Relaxed structures from a DFT study of these cases:
- a 2-atom Cu cluster on α-cristobalite SiO2(101) with 4.9 Si-H per nm²
- a single Cu adatom on α-cristobalite SiO2(101) with 4.9 Si-H per nm²
- a 3-atom Cu cluster on α-cristobalite SiO2(101) with 4.9 Si-H per nm²
- a 4-atom Cu cluster on α-cristobalite SiO2(101) with 4.9 Si-H per nm²
- a 5-atom Cu cluster on α-cristobalite SiO2(101) with 4.9 Si-H per nm²
- a 6-atom Cu cluster on α-cristobalite SiO2(101) with 4.9 Si-H per nm²

They can include metastable forms and reference structures, such as a clean host or a free molecule. Learned potentials proposed many of the starting structures, and made any amorphous part.

A slab (Cu5H16O56Si32, net moment 1 μB), relaxed in rev-vdW-DF2 with the first 40 atoms held:
109
Lattice="12.8567 0 0 -2.0524 12.6918 0 0 0 26.7" pbc="T T F"
H 7.08 2.814 2
H 3.353 5.987 2
H -0.375 9.16 2
H 8.755 12.333 2
H 1.73 0.184 2.474
H 10.859 3.357 2.474
H 7.132 6.53 2.474
H 3.405 9.703 2.474
O 5.86 1.102 3.332
O 2.133 4.275 3.332
O 11.262 7.448 3.332
O 7.535 10.621 3.332
Si 6.589 2.542 3.355
Si 2.862 5.715 3.355
Si -0.866 8.888 3.355
Si 8.264 12.061 3.355
Si 2.254 0.294 3.843
O 9.267 0.518 3.774
Si 11.383 3.467 3.843
O 5.539 3.691 3.774
Si 7.656 6.64 3.843
O 1.812 6.864 3.774
Si 3.929 9.813 3.843
O 10.941 10.037 3.774
O 0 2.816 3.898
O 9.129 5.989 3.898
O 5.402 9.162 3.898
O 1.675 12.335 3.898
Si 5.232 0.017 4.345
O 2.383 1.84 4.29
Si 1.505 3.19 4.345
O 11.512 5.013 4.29
Si 10.634 6.363 4.345
O 7.785 8.186 4.29
Si 6.907 9.536 4.345
O 4.058 11.359 4.29
O 7.806 2.578 4.414
O 4.078 5.75 4.414
O 0.351 8.923 4.414
O 9.48 12.096 4.414
Si 9.105 1.715 4.861
O 10.414 2.676 4.891
Si 5.379 4.884 4.858
O 6.684 5.851 4.894
Si 1.649 8.063 4.864
O 2.963 9.017 4.892
Si 10.78 11.235 4.864
O -0.766 12.194 4.889
O 5.269 0.657 5.844
O 1.542 3.836 5.842
O 6.958 10.173 5.846
O 10.633 6.979 5.853
O 5.197 4.218 6.33
O 8.891 1.108 6.351
O 1.422 7.478 6.362
O 10.569 10.637 6.354
Si 4.68 0.416 7.337
O 0.161 2.163 7.326
Si 0.936 3.591 7.328
Si 6.379 9.97 7.348
Si 10.082 6.829 7.374
O 5.558 8.559 7.362
O 1.867 11.672 7.353
O 9.29 5.403 7.501
O 3.637 1.604 7.719
O -0.097 4.784 7.713
O 9.084 8.059 7.716
O 5.346 11.173 7.705
Si 9.507 1.315 7.843
Si 5.769 4.442 7.833
O 3.497 6.956 7.932
Si 2.029 7.657 7.86
O -0.215 10.126 7.949
Si -1.68 10.826 7.852
O 10.962 0.606 7.962
O 7.239 3.779 8.044
O 5.931 6.041 8.099
O 9.699 2.898 8.183
O -1.486 12.401 8.231
Si 5.017 7.367 8.306
O 2.223 9.216 8.278
Si 12.484 1.032 8.373
O 2.119 3.615 8.449
O 11.323 6.864 8.42
Si 1.293 10.555 8.392
O 5.866 0.469 8.452
Si 8.758 4.204 8.451
O 7.536 9.99 8.483
O 8.488 0.632 8.907
Si 3.451 2.765 8.855
O 4.741 3.768 8.887
Si -0.26 5.947 8.855
O 1.062 6.9 8.917
O 10.173 10.135 8.912
Si 5.153 12.317 8.858
Si 8.866 9.144 8.958
H 12.55 1.544 9.759
H 5.094 7.774 9.776
H 1.342 11.068 9.778
H 9.056 4.228 10.009
H 3.285 2.192 10.203
H -0.47 5.362 10.191
H 4.98 11.724 10.196
Cu 8.611 5.67 10.49
Cu 6.518 6.909 10.471
H 8.74 9.503 10.668
Cu 8.661 7.973 10.87
Cu 10.079 6.583 12.225
Cu 7.7 6.574 12.522

A slab (Cu6H16O56Si32), relaxed in r2SCAN+rVV10 with the first 40 atoms held:
110
Lattice="12.8567 0 0 -2.0524 12.6918 0 0 0 26.7" pbc="T T F"
H 7.08 2.814 2
H 3.353 5.987 2
H -0.375 9.16 2
H 8.755 12.333 2
H 1.73 0.184 2.474
H 10.859 3.357 2.474
H 7.132 6.53 2.474
H 3.405 9.703 2.474
O 5.86 1.102 3.332
O 2.133 4.275 3.332
O 11.262 7.448 3.332
O 7.535 10.621 3.332
Si 6.589 2.542 3.355
Si 2.862 5.715 3.355
Si -0.866 8.888 3.355
Si 8.264 12.061 3.355
Si 2.254 0.294 3.843
O 9.267 0.518 3.774
Si 11.383 3.467 3.843
O 5.539 3.691 3.774
Si 7.656 6.64 3.843
O 1.812 6.864 3.774
Si 3.929 9.813 3.843
O 10.941 10.037 3.774
O 0 2.816 3.898
O 9.129 5.989 3.898
O 5.402 9.162 3.898
O 1.675 12.335 3.898
Si 5.232 0.017 4.345
O 2.383 1.84 4.29
Si 1.505 3.19 4.345
O 11.512 5.013 4.29
Si 10.634 6.363 4.345
O 7.785 8.186 4.29
Si 6.907 9.536 4.345
O 4.058 11.359 4.29
O 7.806 2.578 4.414
O 4.078 5.75 4.414
O 0.351 8.923 4.414
O 9.48 12.096 4.414
Si 9.104 1.72 4.846
Si 5.377 4.889 4.837
Si 1.648 8.065 4.847
Si 10.78 11.24 4.842
O 10.407 2.675 4.863
O 6.677 5.849 4.862
O 2.954 9.017 4.864
O -0.774 12.193 4.863
O 5.257 0.648 5.833
O 1.539 3.82 5.833
O 10.662 6.986 5.838
O 6.944 10.16 5.839
O 8.908 1.134 6.335
O 5.188 4.23 6.29
O 1.432 7.487 6.338
O 10.582 10.649 6.329
Si 4.702 0.37 7.322
O 0.207 2.128 7.31
Si 0.979 3.546 7.32
Si 10.135 6.725 7.339
O 5.628 8.482 7.343
Si 6.38 9.906 7.328
O 1.929 11.615 7.32
O 9.377 5.303 7.373
O 3.637 1.502 7.75
O -0.054 4.715 7.734
O 5.355 11.075 7.743
Si 9.517 1.286 7.824
Si 5.793 4.42 7.773
Si 2.054 7.633 7.822
O 9.107 7.904 7.756
Si -1.654 10.826 7.808
O 10.98 0.609 7.902
O 7.276 3.793 7.88
O 3.523 6.975 7.86
O -0.196 10.148 7.896
O 5.916 5.999 8.078
O 9.679 2.839 8.247
O -1.507 12.378 8.223
Si 12.487 1.017 8.337
Si 5.034 7.326 8.307
O 2.197 9.178 8.268
O 5.913 0.418 8.39
O 2.176 3.559 8.402
Si 8.77 4.172 8.361
O 11.349 6.772 8.4
O 7.59 9.931 8.409
Si 1.313 10.53 8.35
O 8.525 0.533 8.848
Si 3.495 2.713 8.829
O 4.805 3.654 8.777
Si -0.212 5.897 8.834
Si 8.919 9.111 8.811
O 10.205 10.078 8.836
Si 5.17 12.268 8.834
O 1.097 6.848 8.857
H 12.531 1.528 9.713
H 5.071 7.875 9.722
H 1.344 11.057 9.721
H 8.858 4.684 9.772
H 3.334 2.198 10.19
H -0.408 5.354 10.18
H 4.981 11.727 10.182
H 8.863 8.708 10.281
Cu 7.884 7.409 10.525
Cu 5.668 6.647 10.78
Cu 7.504 5.13 10.893
Cu 3.527 5.802 11.226
Cu 7.093 2.92 11.529
Cu 5.36 4.441 11.558

A slab (Cu6H16O56Si32), relaxed in r2SCAN+rVV10 with the first 40 atoms held:
110
Lattice="12.8567 0 0 -2.0524 12.6918 0 0 0 26.7" pbc="T T F"
H 7.08 2.814 2
H 3.353 5.987 2
H -0.375 9.16 2
H 8.755 12.333 2
H 1.73 0.184 2.474
H 10.859 3.357 2.474
H 7.132 6.53 2.474
H 3.405 9.703 2.474
O 5.86 1.102 3.332
O 2.133 4.275 3.332
O 11.262 7.448 3.332
O 7.535 10.621 3.332
Si 6.589 2.542 3.355
Si 2.862 5.715 3.355
Si -0.866 8.888 3.355
Si 8.264 12.061 3.355
Si 2.254 0.294 3.843
O 9.267 0.518 3.774
Si 11.383 3.467 3.843
O 5.539 3.691 3.774
Si 7.656 6.64 3.843
O 1.812 6.864 3.774
Si 3.929 9.813 3.843
O 10.941 10.037 3.774
O 0 2.816 3.898
O 9.129 5.989 3.898
O 5.402 9.162 3.898
O 1.675 12.335 3.898
Si 5.232 0.017 4.345
O 2.383 1.84 4.29
Si 1.505 3.19 4.345
O 11.512 5.013 4.29
Si 10.634 6.363 4.345
O 7.785 8.186 4.29
Si 6.907 9.536 4.345
O 4.058 11.359 4.29
O 7.806 2.578 4.414
O 4.078 5.75 4.414
O 0.351 8.923 4.414
O 9.48 12.096 4.414
Si 9.105 1.721 4.845
Si 5.379 4.894 4.837
Si 1.649 8.066 4.845
Si 10.78 11.239 4.843
O 10.408 2.673 4.863
O 6.679 5.85 4.863
O 2.954 9.017 4.863
O -0.774 12.193 4.863
O 5.258 0.642 5.836
O 1.536 3.812 5.837
O 10.664 6.99 5.835
O 6.933 10.152 5.841
O 8.903 1.131 6.332
O 5.191 4.275 6.31
O 1.437 7.478 6.331
O 10.575 10.645 6.326
Si 4.701 0.358 7.323
O 0.231 2.096 7.319
Si 0.979 3.527 7.323
O 9.371 5.264 7.302
Si 10.108 6.704 7.322
O 5.616 8.458 7.335
Si 6.379 9.884 7.331
O 1.922 11.608 7.323
O 3.643 1.498 7.746
O -0.066 4.684 7.739
O 5.346 11.048 7.748
Si 9.516 1.267 7.82
Si 5.791 4.433 7.798
Si 2.038 7.621 7.823
O 9.063 7.853 7.751
Si -1.672 10.79 7.815
O 10.981 0.6 7.889
O 7.278 3.803 7.877
O 3.51 6.958 7.872
O -0.203 10.128 7.886
O 5.926 6.003 8.172
O -1.526 12.339 8.249
Si 12.488 0.992 8.341
O 9.676 2.82 8.252
Si 8.785 4.16 8.332
Si 5.013 7.325 8.316
O 2.192 9.166 8.265
Si 1.301 10.516 8.344
O 5.913 0.402 8.393
O 2.183 3.556 8.4
O 11.312 6.724 8.398
O 7.586 9.898 8.403
O 8.526 0.509 8.838
Si 3.496 2.705 8.827
O 4.807 3.645 8.783
Si -0.234 5.875 8.83
O 1.061 6.841 8.836
Si 8.902 9.054 8.835
O 10.198 10.018 8.827
Si 5.169 12.245 8.832
H 12.517 1.509 9.716
H 9.122 4.856 9.676
H 5.075 8.038 9.686
H 1.328 11.039 9.717
H 3.328 2.179 10.184
H -0.415 5.337 10.181
H 8.729 8.529 10.196
H 4.982 11.717 10.186
Cu 7.904 4.595 10.665
Cu 5.219 6.83 10.752
Cu 6.703 2.749 11.363
Cu 3.646 5.291 11.465
Cu 7.421 6.713 11.579
Cu 5.901 4.879 11.778

A slab (Cu6H16O56Si32), relaxed in r2SCAN+rVV10 with the first 40 atoms held:
110
Lattice="12.8567 0 0 -2.0524 12.6918 0 0 0 26.7" pbc="T T F"
H 7.08 2.814 2
H 3.353 5.987 2
H -0.375 9.16 2
H 8.755 12.333 2
H 1.73 0.184 2.474
H 10.859 3.357 2.474
H 7.132 6.53 2.474
H 3.405 9.703 2.474
O 5.86 1.102 3.332
O 2.133 4.275 3.332
O 11.262 7.448 3.332
O 7.535 10.621 3.332
Si 6.589 2.542 3.355
Si 2.862 5.715 3.355
Si -0.866 8.888 3.355
Si 8.264 12.061 3.355
Si 2.254 0.294 3.843
O 9.267 0.518 3.774
Si 11.383 3.467 3.843
O 5.539 3.691 3.774
Si 7.656 6.64 3.843
O 1.812 6.864 3.774
Si 3.929 9.813 3.843
O 10.941 10.037 3.774
O 0 2.816 3.898
O 9.129 5.989 3.898
O 5.402 9.162 3.898
O 1.675 12.335 3.898
Si 5.232 0.017 4.345
O 2.383 1.84 4.29
Si 1.505 3.19 4.345
O 11.512 5.013 4.29
Si 10.634 6.363 4.345
O 7.785 8.186 4.29
Si 6.907 9.536 4.345
O 4.058 11.359 4.29
O 7.806 2.578 4.414
O 4.078 5.75 4.414
O 0.351 8.923 4.414
O 9.48 12.096 4.414
Si 9.103 1.72 4.846
Si 5.377 4.889 4.839
Si 1.648 8.065 4.848
Si 10.78 11.24 4.842
O 10.407 2.674 4.865
O 6.677 5.85 4.864
O 2.954 9.017 4.865
O -0.773 12.193 4.866
O 5.258 0.652 5.832
O 1.539 3.821 5.833
O 10.665 6.992 5.837
O 6.938 10.156 5.842
O 8.905 1.126 6.333
O 5.193 4.228 6.293
O 1.432 7.485 6.337
O 10.579 10.648 6.329
Si 4.697 0.383 7.321
O 0.199 2.133 7.31
Si 0.971 3.554 7.319
O 9.345 5.312 7.341
Si 10.117 6.729 7.33
Si 6.371 9.918 7.333
O 1.924 11.628 7.324
O 5.603 8.501 7.366
O 3.632 1.52 7.741
O -0.063 4.726 7.726
O 9.091 7.913 7.742
O 5.356 11.101 7.738
Si 9.516 1.291 7.821
Si 5.788 4.428 7.78
Si 2.044 7.637 7.826
Si -1.654 10.828 7.808
O 10.976 0.607 7.907
O 7.27 3.796 7.905
O 3.509 6.967 7.881
O -0.196 10.148 7.896
O 5.912 6.01 8.073
O 9.686 2.85 8.222
O -1.507 12.381 8.222
Si 12.485 1.02 8.337
Si 5.021 7.329 8.319
O 2.201 9.185 8.261
O 5.906 0.437 8.394
O 2.164 3.567 8.408
Si 8.774 4.18 8.35
O 11.316 6.76 8.41
O 7.584 9.942 8.413
Si 1.312 10.535 8.35
Si 3.485 2.724 8.829
O 4.79 3.673 8.784
Si -0.229 5.901 8.833
Si 8.912 9.117 8.805
O 10.204 10.079 8.836
Si 5.166 12.288 8.835
O 8.52 0.558 8.855
O 1.066 6.87 8.854
H 12.531 1.529 9.715
H 5.063 7.822 9.747
H 1.343 11.057 9.724
H 8.933 4.707 9.755
H 3.327 2.197 10.188
H -0.416 5.349 10.179
H 4.977 11.741 10.182
H 8.851 8.703 10.272
Cu 7.901 7.362 10.502
Cu 7.575 5.058 10.818
Cu 5.72 6.57 10.839
Cu 7.181 2.831 11.416
Cu 3.622 5.723 11.419
Cu 5.466 4.356 11.605

A slab (Cu6H16O56Si32), relaxed in r2SCAN+rVV10 with the first 40 atoms held:
110
Lattice="12.8567 0 0 -2.0524 12.6918 0 0 0 26.7" pbc="T T F"
H 7.08 2.814 2
H 3.353 5.987 2
H -0.375 9.16 2
H 8.755 12.333 2
H 1.73 0.184 2.474
H 10.859 3.357 2.474
H 7.132 6.53 2.474
H 3.405 9.703 2.474
O 5.86 1.102 3.332
O 2.133 4.275 3.332
O 11.262 7.448 3.332
O 7.535 10.621 3.332
Si 6.589 2.542 3.355
Si 2.862 5.715 3.355
Si -0.866 8.888 3.355
Si 8.264 12.061 3.355
Si 2.254 0.294 3.843
O 9.267 0.518 3.774
Si 11.383 3.467 3.843
O 5.539 3.691 3.774
Si 7.656 6.64 3.843
O 1.812 6.864 3.774
Si 3.929 9.813 3.843
O 10.941 10.037 3.774
O 0 2.816 3.898
O 9.129 5.989 3.898
O 5.402 9.162 3.898
O 1.675 12.335 3.898
Si 5.232 0.017 4.345
O 2.383 1.84 4.29
Si 1.505 3.19 4.345
O 11.512 5.013 4.29
Si 10.634 6.363 4.345
O 7.785 8.186 4.29
Si 6.907 9.536 4.345
O 4.058 11.359 4.29
O 7.806 2.578 4.414
O 4.078 5.75 4.414
O 0.351 8.923 4.414
O 9.48 12.096 4.414
Si 9.103 1.72 4.845
Si 5.378 4.889 4.839
Si 1.648 8.065 4.847
Si 10.78 11.24 4.842
O 10.407 2.674 4.865
O 6.677 5.851 4.864
O 2.954 9.017 4.865
O -0.774 12.193 4.865
O 5.257 0.65 5.833
O 1.54 3.821 5.833
O 10.665 6.992 5.837
O 6.937 10.154 5.843
O 8.903 1.125 6.331
O 5.197 4.229 6.295
O 1.43 7.486 6.336
O 10.58 10.65 6.329
Si 4.693 0.394 7.322
O 0.188 2.144 7.311
Si 0.966 3.561 7.318
O 9.324 5.325 7.335
Si 10.108 6.735 7.327
Si 6.363 9.926 7.333
O 1.911 11.643 7.334
O 5.584 8.516 7.369
O 3.636 1.541 7.733
O -0.064 4.74 7.717
O 9.09 7.928 7.733
O 5.357 11.118 7.731
Si 9.512 1.299 7.819
Si 5.781 4.439 7.786
Si 2.036 7.645 7.827
Si -1.66 10.836 7.809
O 10.97 0.614 7.913
O 7.261 3.805 7.927
O 3.498 6.971 7.89
O -0.203 10.155 7.906
O 5.905 6.023 8.068
O 9.682 2.86 8.208
O -1.511 12.39 8.216
Si 12.48 1.028 8.338
Si 5.011 7.338 8.32
O 2.197 9.195 8.252
O 5.9 0.446 8.396
O 2.154 3.573 8.411
Si 8.772 4.189 8.35
O 11.3 6.757 8.414
O 7.572 9.944 8.417
Si 1.307 10.542 8.355
Si 3.48 2.736 8.829
O 4.776 3.697 8.791
Si -0.237 5.907 8.831
Si 8.906 9.125 8.803
O 10.192 10.095 8.835
Si 5.163 12.299 8.833
O 8.513 0.573 8.857
O 1.049 6.888 8.853
H 12.53 1.534 9.717
H 5.053 7.824 9.75
H 1.342 11.054 9.732
H 8.954 4.708 9.752
H 3.323 2.199 10.183
H -0.416 5.348 10.174
H 4.977 11.745 10.177
H 8.857 8.712 10.271
Cu 7.907 7.376 10.491
Cu 7.582 5.073 10.813
Cu 5.725 6.587 10.836
Cu 7.188 2.856 11.451
Cu 3.643 5.753 11.486
Cu 5.494 4.398 11.669

A slab (Cu6H16O56Si32), relaxed in r2SCAN+rVV10 with the first 40 atoms held:
110
Lattice="12.8567 0 0 -2.0524 12.6918 0 0 0 26.7" pbc="T T F"
H 7.08 2.814 2
H 3.353 5.987 2
H -0.375 9.16 2
H 8.755 12.333 2
H 1.73 0.184 2.474
H 10.859 3.357 2.474
H 7.132 6.53 2.474
H 3.405 9.703 2.474
O 5.86 1.102 3.332
O 2.133 4.275 3.332
O 11.262 7.448 3.332
O 7.535 10.621 3.332
Si 6.589 2.542 3.355
Si 2.862 5.715 3.355
Si -0.866 8.888 3.355
Si 8.264 12.061 3.355
Si 2.254 0.294 3.843
O 9.267 0.518 3.774
Si 11.383 3.467 3.843
O 5.539 3.691 3.774
Si 7.656 6.64 3.843
O 1.812 6.864 3.774
Si 3.929 9.813 3.843
O 10.941 10.037 3.774
O 0 2.816 3.898
O 9.129 5.989 3.898
O 5.402 9.162 3.898
O 1.675 12.335 3.898
Si 5.232 0.017 4.345
O 2.383 1.84 4.29
Si 1.505 3.19 4.345
O 11.512 5.013 4.29
Si 10.634 6.363 4.345
O 7.785 8.186 4.29
Si 6.907 9.536 4.345
O 4.058 11.359 4.29
O 7.806 2.578 4.414
O 4.078 5.75 4.414
O 0.351 8.923 4.414
O 9.48 12.096 4.414
Si 9.105 1.714 4.835
Si 5.374 4.895 4.841
O 10.401 2.678 4.868
O 6.683 5.842 4.867
Si 1.647 8.064 4.85
O 2.953 9.018 4.864
Si 10.78 11.242 4.854
O -0.77 12.191 4.861
O 5.26 0.648 5.837
O 1.506 3.82 5.82
O 10.718 6.992 5.84
O 6.938 10.159 5.837
O 8.907 1.054 6.294
O 5.157 4.316 6.336
O 1.44 7.475 6.335
O 10.585 10.703 6.36
Si 4.721 0.381 7.332
Si 0.952 3.604 7.316
O 9.272 5.396 7.264
Si 10.142 6.77 7.33
O 5.579 8.512 7.348
Si 6.374 9.92 7.328
O 0.255 2.162 7.446
O 1.919 11.648 7.364
O -0.037 4.819 7.674
O 9.152 7.983 7.709
O 5.367 11.117 7.729
Si 9.538 1.266 7.761
O 3.678 1.552 7.753
Si 5.769 4.512 7.814
Si 2.013 7.628 7.84
O 11.015 0.67 7.902
O 7.231 3.832 7.892
O 3.492 6.973 7.929
O -0.223 10.2 7.938
Si -1.674 10.909 7.854
O 9.64 2.875 8.014
Si 8.752 4.217 8.211
O 5.913 6.059 8.237
O 2.275 3.724 8.27
O 2.167 9.185 8.253
O -1.495 12.454 8.279
O 5.929 0.451 8.403
Si 4.992 7.393 8.36
O 7.574 9.935 8.408
Si 1.295 10.543 8.377
Si 12.478 1.086 8.529
O 11.263 6.678 8.488
Si 3.513 2.803 8.748
O 8.539 0.595 8.833
Si 8.924 9.139 8.828
Si 5.198 12.301 8.827
O 4.83 3.717 8.863
Si -0.247 5.858 8.934
O 1.026 6.879 8.864
O 10.174 10.161 8.872
H 8.947 4.591 9.668
H 5.044 7.887 9.744
H 1.363 11.047 9.757
Cu 10.444 3.572 9.976
H 12.181 0.626 10.203
H 3.223 2.321 10.165
H 8.749 8.557 10.163
H 5.028 11.762 10.179
Cu 12.302 2.141 10.497
Cu 1.665 3.044 10.49
H -0.344 5.995 10.599
Cu -0.332 4.423 10.705
Cu 11.029 3.224 12.226
Cu 0.481 3.017 12.506

A slab (Cu6H16O56Si32), relaxed in r2SCAN+rVV10 with the first 40 atoms held:
110
Lattice="12.8567 0 0 -2.0524 12.6918 0 0 0 26.7" pbc="T T F"
H 7.08 2.814 2
H 3.353 5.987 2
H -0.375 9.16 2
H 8.755 12.333 2
H 1.73 0.184 2.474
H 10.859 3.357 2.474
H 7.132 6.53 2.474
H 3.405 9.703 2.474
O 5.86 1.102 3.332
O 2.133 4.275 3.332
O 11.262 7.448 3.332
O 7.535 10.621 3.332
Si 6.589 2.542 3.355
Si 2.862 5.715 3.355
Si -0.866 8.888 3.355
Si 8.264 12.061 3.355
Si 2.254 0.294 3.843
O 9.267 0.518 3.774
Si 11.383 3.467 3.843
O 5.539 3.691 3.774
Si 7.656 6.64 3.843
O 1.812 6.864 3.774
Si 3.929 9.813 3.843
O 10.941 10.037 3.774
O 0 2.816 3.898
O 9.129 5.989 3.898
O 5.402 9.162 3.898
O 1.675 12.335 3.898
Si 5.232 0.017 4.345
O 2.383 1.84 4.29
Si 1.505 3.19 4.345
O 11.512 5.013 4.29
Si 10.634 6.363 4.345
O 7.785 8.186 4.29
Si 6.907 9.536 4.345
O 4.058 11.359 4.29
O 7.806 2.578 4.414
O 4.078 5.75 4.414
O 0.351 8.923 4.414
O 9.48 12.096 4.414
Si 1.651 8.06 4.835
Si 10.776 11.241 4.841
Si 9.102 1.718 4.85
O 10.408 2.672 4.864
Si 5.378 4.896 4.854
O 6.685 5.845 4.86
O 2.946 9.024 4.868
O -0.772 12.188 4.867
O 5.315 0.645 5.84
O 1.536 3.813 5.837
O 10.662 6.994 5.837
O 6.909 10.169 5.819
O 8.894 1.129 6.335
O 1.453 7.401 6.294
O 10.557 10.662 6.335
O 5.183 4.356 6.36
Si 4.739 0.42 7.33
O 0.179 2.162 7.346
Si 0.972 3.571 7.328
Si 10.125 6.724 7.332
Si 6.355 9.943 7.314
O 1.819 11.737 7.263
O 9.378 5.298 7.362
O 5.658 8.501 7.436
O 3.749 1.632 7.711
O -0.036 4.766 7.731
O 5.365 11.156 7.679
Si 9.468 1.28 7.839
Si 2.085 7.608 7.762
O 9.081 7.892 7.754
Si -1.686 10.855 7.814
O 10.947 0.625 7.927
O 7.233 3.853 7.937
Si 5.781 4.562 7.855
O 3.563 7.015 7.899
O -0.225 10.175 7.889
O 2.183 9.218 8.02
Si 1.296 10.56 8.212
O -1.542 12.401 8.239
O 9.622 2.837 8.255
O 5.96 6.106 8.282
O 7.677 10.064 8.27
Si 12.447 1.045 8.36
O 2.172 3.585 8.408
Si 8.751 4.195 8.377
O 11.334 6.795 8.402
O 5.862 0.328 8.487
Si 5.025 7.432 8.53
Si 8.915 9.144 8.749
Si 3.523 2.79 8.829
Si -0.203 5.952 8.828
O 1.087 6.934 8.833
O 8.481 0.53 8.863
O 4.773 3.81 8.871
O 10.232 10.058 8.862
Si 5.157 12.202 8.931
H 12.498 1.541 9.742
H 1.489 10.936 9.667
H 8.819 4.701 9.755
Cu 2.989 9.9 9.977
H 3.348 2.209 10.164
H -0.375 5.415 10.18
H 4.703 6.95 10.217
H 8.629 8.661 10.166
Cu 4.846 8.462 10.502
Cu 7.064 9.368 10.483
H 5.056 12.32 10.589
Cu 5.073 10.747 10.698
Cu 3.575 9.547 12.226
Cu 5.886 9.337 12.503

A slab (Cu6H16O56Si32), relaxed in r2SCAN+rVV10 with the first 40 atoms held:
110
Lattice="12.8567 0 0 -2.0524 12.6918 0 0 0 26.7" pbc="T T F"
H 7.08 2.814 2
H 3.353 5.987 2
H -0.375 9.16 2
H 8.755 12.333 2
H 1.73 0.184 2.474
H 10.859 3.357 2.474
H 7.132 6.53 2.474
H 3.405 9.703 2.474
O 5.86 1.102 3.332
O 2.133 4.275 3.332
O 11.262 7.448 3.332
O 7.535 10.621 3.332
Si 6.589 2.542 3.355
Si 2.862 5.715 3.355
Si -0.866 8.888 3.355
Si 8.264 12.061 3.355
Si 2.254 0.294 3.843
O 9.267 0.518 3.774
Si 11.383 3.467 3.843
O 5.539 3.691 3.774
Si 7.656 6.64 3.843
O 1.812 6.864 3.774
Si 3.929 9.813 3.843
O 10.941 10.037 3.774
O 0 2.816 3.898
O 9.129 5.989 3.898
O 5.402 9.162 3.898
O 1.675 12.335 3.898
Si 5.232 0.017 4.345
O 2.383 1.84 4.29
Si 1.505 3.19 4.345
O 11.512 5.013 4.29
Si 10.634 6.363 4.345
O 7.785 8.186 4.29
Si 6.907 9.536 4.345
O 4.058 11.359 4.29
O 7.806 2.578 4.414
O 4.078 5.75 4.414
O 0.351 8.923 4.414
O 9.48 12.096 4.414
Si 9.102 1.721 4.837
Si 5.376 4.893 4.844
Si 1.648 8.063 4.85
Si 10.781 11.239 4.846
O 10.41 2.669 4.869
O 6.681 5.846 4.865
O 2.955 9.015 4.861
O -0.778 12.201 4.865
O 5.227 0.643 5.841
O 1.55 3.826 5.832
O 10.678 6.996 5.831
O 6.951 10.162 5.837
O 8.876 1.124 6.32
O 5.194 4.288 6.33
O 1.453 7.428 6.316
O 10.595 10.665 6.342
Si 4.739 0.306 7.346
O 0.36 2.041 7.303
Si 1.042 3.511 7.326
O 9.455 5.232 7.313
Si 10.171 6.68 7.328
O 5.722 8.402 7.332
Si 6.452 9.836 7.335
O 2.016 11.552 7.391
O 11.037 0.588 7.734
Si 9.567 1.255 7.769
O 7.323 3.759 7.837
Si 5.852 4.425 7.799
O -0.039 4.605 7.802
O 3.583 6.897 7.808
Si 2.11 7.579 7.789
O 9.106 7.801 7.788
O -0.099 10.118 7.815
Si -1.575 10.72 7.805
O 5.395 10.971 7.803
O 3.71 1.451 7.87
O 9.72 2.789 8.242
O 2.272 9.111 8.217
O 6.05 0.434 8.322
Si 12.503 0.979 8.28
Si 8.822 4.139 8.323
O 5.989 5.966 8.256
Si 5.064 7.299 8.323
O -1.517 12.295 8.317
O 2.274 3.558 8.372
O 11.399 6.718 8.374
O 7.683 9.897 8.379
Si 1.387 10.473 8.51
O 8.654 0.445 8.828
O 4.9 3.632 8.836
Si -0.167 5.854 8.842
O 1.162 6.765 8.817
Si 8.973 9.026 8.844
O 10.303 9.946 8.829
Si 5.269 12.237 8.783
Si 3.571 2.725 8.855
H 12.456 1.493 9.664
H 8.832 4.646 9.702
H 5.047 7.811 9.701
H -0.374 5.363 10.207
H 8.767 8.536 10.209
H 5.034 11.795 10.213
Cu -0.69 12.562 10.232
H 3.316 2.528 10.343
Cu 1.368 11.373 10.523
Cu 3.482 12.517 10.637
Cu 3.415 0.986 10.901
Cu 0.049 12.245 12.393
Cu 2.305 12.208 12.614
H 1.069 11.734 13.612
